Relaxed structures: bilayer Ga2Te5

The layers stand free in vacuum.

The bilayer (4 Ga and 10 Te atoms), relaxed in r2SCAN+rVV10:
14
Lattice="4.1601 0 0 -2.08 8.0512 0 0 0 25.92" pbc="T T F"
Te 0 0.123 7.574
Te 2.08 4.076 7.994
Ga 0 2.489 8.559
Te 0 7.39 9.611
Ga 2.08 4.244 10.675
Te 0 2.654 11.245
Te 2.08 6.618 11.651
Te 2.08 0.794 14.269
Te 0 4.759 14.675
Ga 2.08 3.168 15.245
Te 0 0.022 16.309
Ga 0 4.923 17.361
Te 2.08 3.336 17.926
Te 0 7.289 18.346

One layer alone (2 Ga and 5 Te atoms), relaxed in r2SCAN+rVV10:
7
Lattice="4.1601 0 0 -2.08 8.0512 0 0 0 25.92" pbc="T T F"
Te 2.08 0.799 14.267
Te 0 4.751 14.68
Ga 2.08 3.166 15.249
Te 0 0.021 16.305
Ga 0 4.924 17.36
Te 2.08 3.339 17.929
Te 0 7.291 18.342
